Relaxed structures from a DFT study of interstitial H near the interface of SiO2 on 4H-SiC(1-100)

They can include metastable forms and reference structures, such as a clean host or a free molecule. Learned potentials proposed many of the starting structures, and made any amorphous part.

A periodic cell (C160H9O138Si224, charge +1), relaxed in HSE06:
531
Lattice="12.3112 10.0772 0 -12.3112 10.0772 0 -0.1149 0.7693 25.09" pbc="T T T"
Si -4.682 5.167 0.197
Si 4.532 5.279 0.184
C -4.541 7.072 0.209
C 7.77 7.072 0.209
C -7.697 7.193 0.166
C 4.614 7.193 0.165
H -9.267 10.028 0.188
H 3.043 10.028 0.188
Si -4.682 15.244 0.198
Si 4.532 15.357 0.184
Si 1.485 5.294 0.329
C 1.497 7.183 0.254
Si 1.485 15.371 0.328
C 1.497 17.261 0.253
Si -1.558 5.145 0.368
C -1.564 7.037 0.38
Si -1.558 15.222 0.368
C -1.564 17.114 0.378
Si 3.033 2.786 1.133
C -3.155 4.542 1.143
Si -9.247 7.762 1.14
Si -6.139 7.77 1.064
Si 3.064 7.762 1.14
Si 6.172 7.771 1.063
Si 3.033 12.863 1.131
C -3.155 14.619 1.143
C -6.231 14.654 1.063
C 6.08 14.654 1.063
Si -0.01 2.649 1.173
Si -3.121 2.697 1.241
C -0.005 4.536 1.189
C 3.041 4.678 1.197
Si -3.092 7.756 1.211
Si -0.025 7.76 1.195
Si 9.22 7.757 1.21
C -9.261 9.63 1.211
C -0.07 9.638 1.211
C 3.05 9.63 1.211
C -6.137 9.654 1.176
C -3.113 9.653 1.198
C 6.174 9.654 1.175
C 9.198 9.653 1.197
Si -0.01 12.726 1.173
Si -6.209 12.769 1.151
Si -3.12 12.774 1.242
Si 6.102 12.769 1.151
C -0.005 14.613 1.188
C 3.04 14.756 1.196
Si -0.025 17.837 1.193
C -0.07 19.716 1.21
C 1.535 2.087 2.042
Si -7.711 10.28 2.032
Si 4.599 10.281 2.032
C -7.755 12.179 2.014
C 1.535 12.165 2.041
C 4.556 12.179 2.014
C -1.562 2.081 2.085
Si -10.805 10.272 2.052
Si -4.64 10.267 2.102
Si -1.582 10.263 2.108
Si 1.506 10.272 2.052
Si 7.671 10.268 2.101
Si 10.729 10.264 2.107
C -4.672 12.163 2.08
C -1.562 12.158 2.085
C 7.638 12.163 2.08
Si -6.196 5.218 2.881
Si -3.126 5.212 2.924
Si 6.115 5.218 2.881
C -6.157 7.117 2.863
C 3.059 7.139 2.928
C 6.154 7.117 2.862
Si -3.126 15.29 2.924
C 3.06 17.216 2.928
Si -0.023 5.201 2.957
Si 3.05 5.252 2.957
C -3.098 7.108 2.96
C -0.021 7.101 2.954
Si -0.023 15.278 2.957
Si 3.051 15.329 2.956
C -3.098 17.185 2.959
C -0.02 17.179 2.953
Si -1.565 2.705 3.841
Si 1.518 2.707 3.821
C -4.663 4.595 3.809
C -1.579 4.592 3.824
C 1.517 4.597 3.85
C 4.591 4.601 3.813
Si -4.642 7.736 3.818
Si -1.559 7.732 3.844
Si 1.518 7.747 3.83
Si 7.668 7.736 3.815
Si -7.701 7.753 3.788
Si 4.609 7.753 3.787
C -10.806 9.635 3.83
C -7.71 9.641 3.813
C 1.505 9.635 3.831
C 4.6 9.641 3.813
Si -7.736 12.787 3.803
Si -4.655 12.784 3.835
Si -1.564 12.781 3.841
Si 1.518 12.784 3.821
Si 4.575 12.788 3.802
Si 7.656 12.785 3.835
C -4.663 14.672 3.809
C -1.58 14.668 3.825
C 1.516 14.674 3.85
C 4.591 14.678 3.812
Si -1.558 17.81 3.841
Si 1.519 17.825 3.828
C -4.638 9.624 3.857
C -1.57 9.621 3.864
C 7.673 9.624 3.856
C 10.741 9.621 3.863
Si -0.026 0.186 4.724
C -0.025 2.082 4.715
Si -9.258 10.262 4.701
Si -6.182 10.264 4.712
Si -3.103 10.259 4.738
Si -0.026 10.262 4.726
Si 3.052 10.262 4.702
Si 6.128 10.266 4.711
Si 9.208 10.261 4.736
C -9.262 12.158 4.704
C -6.195 12.158 4.696
C -3.107 12.157 4.723
C -0.025 12.159 4.715
C 3.049 12.158 4.704
C 6.116 12.158 4.696
C 9.204 12.157 4.723
Si -4.649 5.227 5.588
Si -1.572 5.226 5.599
Si 1.508 5.227 5.619
Si 4.591 5.228 5.585
C -7.709 7.124 5.577
C -4.64 7.119 5.595
C -1.562 7.116 5.616
C 1.514 7.121 5.614
C 4.6 7.124 5.576
C 7.67 7.118 5.593
Si -4.65 15.304 5.587
Si -1.571 15.303 5.598
Si 1.51 15.304 5.619
Si 4.592 15.305 5.585
C -1.562 17.193 5.614
C 1.516 17.198 5.612
Si -0.033 2.708 6.484
C -3.105 4.596 6.485
C -0.041 4.597 6.501
C 3.055 4.596 6.498
Si -6.174 7.745 6.474
Si -3.101 7.744 6.492
Si -0.029 7.743 6.504
Si 3.06 7.743 6.481
Si 6.134 7.747 6.468
C -9.262 9.631 6.481
C -6.177 9.633 6.484
C -3.095 9.633 6.508
C -0.028 9.631 6.502
C 3.049 9.631 6.482
C 6.133 9.633 6.484
C 9.216 9.632 6.507
Si -9.268 12.783 6.47
Si -6.185 12.781 6.458
Si -3.099 12.783 6.491
Si -0.032 12.784 6.484
Si 3.045 12.783 6.471
Si 6.126 12.783 6.459
Si 9.211 12.785 6.492
C -6.187 14.669 6.469
C -3.105 14.673 6.486
C -0.041 14.674 6.501
C 3.055 14.674 6.497
C 6.123 14.67 6.468
Si -3.101 17.822 6.485
Si -0.026 17.821 6.499
Si 3.062 17.82 6.482
C -0.028 19.708 6.5
C -7.721 12.155 7.326
C 4.59 12.156 7.327
C -1.559 2.089 7.397
C 1.498 2.08 7.357
Si -10.802 10.263 7.372
Si -7.72 10.259 7.352
Si -4.637 10.263 7.37
Si -1.558 10.266 7.396
Si 1.508 10.263 7.374
Si 4.59 10.262 7.352
Si 7.673 10.267 7.366
Si 10.754 10.269 7.391
C -4.645 12.158 7.354
C -1.559 12.167 7.398
C 1.499 12.157 7.358
C 7.666 12.158 7.354
C -6.164 7.118 8.245
C 6.143 7.117 8.24
Si -6.191 15.304 8.229
Si 6.125 15.303 8.232
Si -3.101 5.229 8.261
Si -0.051 5.227 8.281
Si 3.05 5.224 8.278
C -3.099 7.123 8.27
C -0.038 7.12 8.291
C 3.061 7.118 8.27
Si -3.1 15.308 8.257
Si -0.044 15.305 8.277
Si 3.058 15.301 8.279
C -3.1 17.199 8.265
C -0.034 17.196 8.286
C 3.064 17.195 8.271
Si 1.486 2.698 9.122
C -4.653 4.595 9.096
C 1.488 4.589 9.148
Si -7.686 7.731 9.14
Si -4.634 7.749 9.15
Si 4.619 7.735 9.134
Si 7.672 7.753 9.13
C -7.713 9.616 9.119
C -4.627 9.638 9.144
C 4.597 9.616 9.12
C 7.682 9.634 9.142
Si -7.721 12.781 9.072
Si -4.646 12.783 9.115
Si 1.49 12.774 9.122
Si 4.595 12.783 9.075
Si 7.665 12.786 9.118
C -4.653 14.672 9.101
C 1.491 14.665 9.147
Si 1.517 17.821 9.149
Si -1.558 2.714 9.182
C -1.584 4.605 9.212
C 4.609 4.594 9.165
Si -1.581 7.75 9.184
Si 1.512 7.744 9.152
C -10.808 9.63 9.153
C -1.554 9.642 9.178
C 1.502 9.63 9.155
C 10.76 9.638 9.173
Si -1.553 12.789 9.18
C -1.584 14.684 9.212
C 4.61 14.672 9.166
Si -1.575 17.829 9.165
C -9.258 12.123 9.906
C -6.201 12.148 9.949
C 3.054 12.124 9.908
Si -9.249 10.226 10.002
Si 3.061 10.228 10.004
Si -6.181 10.261 9.985
Si -3.092 10.277 10.045
Si 6.128 10.268 9.984
Si 9.22 10.275 10.033
C 6.111 12.147 9.954
C -3.113 12.172 10.024
C 9.197 12.154 10.02
C -0.013 2.097 10.105
Si -0.021 10.27 10.083
C -0.013 12.175 10.104
Si -0.019 20.349 10.079
Si -4.662 5.234 10.84
Si -4.676 15.318 10.829
Si 1.475 5.235 10.912
C -7.643 7.114 10.927
C -4.63 7.135 10.934
C 1.517 7.126 10.93
C 4.663 7.114 10.922
C 7.675 7.136 10.922
Si 1.49 15.313 10.909
C 1.519 17.203 10.928
Si 4.628 5.224 10.964
Si -1.596 5.258 11.017
C -1.602 7.152 10.993
Si -1.567 15.339 11.002
Si 4.651 15.297 10.975
C -1.597 17.228 10.979
Si -9.279 12.776 11.6
Si 3.037 12.777 11.602
C 3.03 4.587 11.734
Si -6.251 12.736 11.693
Si 6.068 12.754 11.704
C 3.035 14.665 11.736
C -3.192 4.564 11.781
Si 3.106 7.698 11.768
Si -6.134 7.805 11.827
Si -0.032 7.761 11.808
Si 6.165 7.813 11.811
C -9.235 9.569 11.786
C 3.076 9.569 11.789
C -6.172 9.683 11.753
C -3.089 9.702 11.835
C 6.14 9.679 11.756
C 9.225 9.688 11.835
Si -3.098 12.754 11.795
Si 9.211 12.764 11.787
C 6.21 14.625 11.849
C -3.188 14.659 11.778
Si -0.024 17.841 11.802
Si 3.114 17.773 11.768
Si -3.134 17.913 11.808
Si -0.013 2.752 11.918
C -0.047 4.648 11.925
Si -3.139 7.821 11.871
C -0.017 9.627 11.883
Si -0.007 12.825 11.914
C -6.111 14.626 11.851
C -0.043 14.724 11.922
C -0.016 19.702 11.878
C 1.615 2.051 12.645
Si -7.72 10.276 12.642
Si 4.589 10.284 12.643
C 1.616 12.13 12.647
C -7.796 12.17 12.582
C -4.708 12.202 12.62
C 4.515 12.171 12.583
C 7.605 12.196 12.629
C -1.575 2.083 12.709
Si -10.737 10.222 12.684
Si 1.571 10.223 12.687
Si -4.663 10.328 12.665
Si 7.652 10.333 12.651
C -1.573 12.17 12.711
Si -1.547 10.291 12.79
Si 10.772 10.291 12.788
O -3.617 4.941 13.134
O 3.289 6.922 13.218
O -3.618 15.053 13.189
O 3.277 17.002 13.22
O -0.074 7.1 13.306
O -0.096 17.172 13.299
Si 2.984 5.336 13.436
O 6.389 7.489 13.444
Si 2.989 15.413 13.439
H -3.427 16.049 13.411
O -5.927 7.512 13.455
O -3.344 7.575 13.501
Si -5.284 14.505 13.524
Si 7.155 14.521 13.512
O -3.365 17.504 13.467
Si 0.079 5.506 13.614
Si 0.086 15.581 13.608
H -1.644 2.473 13.734
H -1.628 12.552 13.739
O 2.12 2.527 13.926
O 2.12 12.61 13.924
O -4.957 12.937 13.858
O 7.317 12.908 13.865
H -7.679 9.832 14.049
H 4.64 9.829 14.048
Si -8.556 12.855 14.115
Si 3.76 12.859 14.116
O 1.565 5.247 14.182
O -10.579 9.717 14.213
O -4.705 9.734 14.18
O 1.737 9.724 14.217
O 7.665 9.693 14.157
O 1.562 15.33 14.184
O 4.009 4.404 14.299
Si -4.657 8.105 14.331
Si 7.638 8.086 14.332
O 3.997 14.482 14.312
O -1.491 9.843 14.364
O 10.81 9.803 14.352
O -5.683 5.115 14.844
O -0.919 5.089 14.808
O -0.937 15.167 14.792
O -5.685 15.213 14.867
O -8.111 12.171 15.479
O 4.189 12.167 15.483
O 2.79 7.75 15.742
Si 1.76 9.01 15.664
O 2.798 17.823 15.742
Si 1.771 19.082 15.662
O -4.66 7.835 15.922
O 7.676 7.806 15.913
O 0.235 8.536 15.95
Si -1.128 9.42 15.892
Si -1.118 19.494 15.887
O 0.243 18.611 15.953
Si -0.971 4.687 16.375
O -1.284 13.17 16.444
Si -0.971 14.754 16.365
Si 6.108 15.241 16.371
Si -6.221 15.251 16.406
O -1.292 3.104 16.458
O -7.232 6.414 16.452
O 5.07 6.425 16.463
O -2.359 8.683 16.598
O -2.347 18.749 16.594
O -10.018 10.103 16.742
Si -8.319 7.529 16.832
Si 3.976 7.542 16.838
O 2.284 10.102 16.751
O -0.799 10.699 16.8
O 11.509 10.708 16.776
Si -8.119 12.915 16.918
Si 4.197 12.923 16.916
O -6.832 13.867 16.957
O 5.485 13.868 16.951
O 2.952 3.853 17.098
O 0.454 4.93 17.141
O -2.179 5.456 17.099
O -7.681 9.027 17.087
O 4.623 9.035 17.088
O 2.954 13.939 17.1
O 0.45 15.007 17.128
O -2.196 15.515 17.071
O -4.878 5.268 17.234
Si -3.807 8.358 17.238
Si 8.522 8.352 17.243
O -4.888 15.353 17.251
Si -0.615 2.04 17.47
Si -0.612 12.114 17.473
O 0.933 2.426 17.711
Si -8.714 10.147 17.717
Si 3.59 10.158 17.72
O 0.936 12.508 17.709
Si 1.531 3.926 17.845
Si 1.532 14.008 17.841
O -8.124 11.645 17.922
O 4.181 11.654 17.924
Si -3.516 5.534 18.006
O -4.531 9.642 17.967
O 7.786 9.631 17.959
Si -3.512 15.602 18.011
O 3.25 7.12 18.223
O 3.262 17.188 18.219
O -3.643 7.142 18.329
O -3.627 17.211 18.329
O -1.275 2.133 18.93
O -1.274 12.232 18.93
O -3.444 4.367 19.145
O -3.437 14.438 19.146
O -9.116 9.599 19.185
O 3.196 9.607 19.191
O 1.811 4.33 19.379
O 1.799 14.417 19.376
Si -4.3 10.206 19.507
Si 8.013 10.205 19.502
Si -8.975 8.022 19.559
Si 3.333 8.03 19.565
O -2.731 9.793 19.64
O 9.58 9.785 19.635
O -4.43 11.867 19.787
O 7.884 11.864 19.78
O -7.5 7.778 20.155
O 4.811 7.778 20.151
Si -3.763 13.329 20.321
Si 8.546 13.333 20.314
O -0.616 8.175 20.367
O -0.617 18.252 20.366
Si -1.037 2.172 20.532
O 2.081 7.634 20.472
O -5.309 9.318 20.47
O 7.002 9.317 20.462
Si -1.035 12.252 20.534
O 2.08 17.704 20.463
Si -1.644 9.385 20.76
Si -1.645 19.461 20.761
Si 1.205 4.347 20.878
Si 1.203 14.428 20.879
O 0.189 3.098 21.011
O -0.786 10.735 21.049
O 0.191 13.176 21.017
O -2.414 2.805 21.086
O 0.403 5.751 21.057
Si 0.614 7.359 21.08
Si -6.209 8.073 21.075
Si 6.101 8.075 21.072
O 11.52 10.734 21.055
O -2.412 12.881 21.093
O 0.397 15.83 21.062
Si 0.615 17.436 21.078
O -5.385 6.684 21.254
O 6.926 6.685 21.253
O -4.534 14.27 21.433
O 7.777 14.267 21.434
O 2.428 4.15 21.956
O -2.63 8.98 21.965
O 9.676 8.979 21.962
O 2.43 14.232 21.953
Si -4.517 5.652 22.171
Si -4.518 15.731 22.171
O -3.08 6.432 22.36
O -3.08 16.51 22.36
O -6.827 8.356 22.533
O 5.482 8.359 22.529
O 0.631 7.9 22.588
O 0.634 17.982 22.585
Si -2.938 7.892 23.084
O -9.372 8.98 23.14
O 2.937 8.979 23.14
Si -2.939 17.97 23.084
Si 2.741 4.511 23.503
Si 2.741 14.59 23.502
Si -7.834 8.937 23.628
Si 4.475 8.937 23.627
O -4.996 5.47 23.723
Si 1.408 8.796 23.662
O -11.545 10.305 23.705
O 0.765 10.303 23.705
O -4.998 15.549 23.723
Si 1.41 18.875 23.661
O 4.09 5.42 23.767
O -7.338 10.497 23.759
O 4.972 10.497 23.759
O 4.09 15.499 23.767
O 1.459 5.422 23.923
O -4.308 8.239 23.928
O 8.002 8.239 23.927
O -1.815 10.948 23.916
O 10.496 10.948 23.916
O -4.659 10.979 23.883
O 7.651 10.979 23.883
O 1.458 15.5 23.922
H -1.622 5.498 24.048
H -1.622 15.575 24.047
O -1.665 8.114 24.066
O -1.665 18.191 24.065
Si -0.327 1.039 24.584
O 2.86 3.267 24.579
Si -0.327 11.115 24.584
Si -6.133 11.197 24.574
Si 6.177 11.197 24.573
Si -3.238 11.285 24.623
Si 9.073 11.286 24.622
O 2.859 13.345 24.577
O -0.091 2.654 24.786
O -0.09 12.731 24.787
O -6.347 12.803 24.765
O 5.964 12.803 24.765
O -3.227 12.905 24.834
O 9.084 12.905 24.833
